Relaxed crystal structures

Mg4VO5 (C2/m), relaxed in r2SCAN+U+rVV10:
{"group": "C2/m", "cell": {"a": 9.927, "b": 2.966, "c": 7.335, "beta": 119.55}, "sites": [["V", "2a", 0, 0, 0], ["Mg", "4i", 0.201, 0, 0.7987], ["Mg", "4i", 0.401, 0, 0.6], ["O", "2c", 0, 0, 0.5], ["O", "4i", 0.2021, 0, 0.3048], ["O", "4i", 0.396, 0, 0.1046]]}

Li3CrV2O6 (C2/m), relaxed in r2SCAN+U+rVV10:
{"group": "C2/m", "cell": {"a": 12.823, "b": 2.904, "c": 5.831, "beta": 103.93}, "sites": [["Li", "2a", 0, 0, 0], ["Li", "4i", 0.3364, 0, 0.668], ["Cr", "2c", 0, 0, 0.5], ["V", "4i", 0.3337, 0, 0.166], ["O", "4i", 0.1615, 0, 0.5945], ["O", "4i", 0.1687, 0, 0.0725], ["O", "4i", 0.4976, 0, 0.265]]}

LiMg3VO5 (Cm), relaxed in r2SCAN+U+rVV10:
{"group": "Im", "cell": {"a": 6.544, "b": 4.187, "c": 6.612, "beta": 90.21}, "sites": [["V", "2a", 0, 0, 0], ["Li", "2a", 0.2065, 0, 0.3968], ["Mg", "2a", 0.8069, 0, 0.5985], ["Mg", "2a", 0.5995, 0, 0.1942], ["Mg", "2a", 0.4107, 0, 0.7948], ["O", "2a", 0.5102, 0, 0.5], ["O", "2a", 0.0971, 0, 0.7121], ["O", "2a", 0.9027, 0, 0.2874], ["O", "2a", 0.3011, 0, 0.0858], ["O", "2a", 0.7121, 0, 0.9013]]}
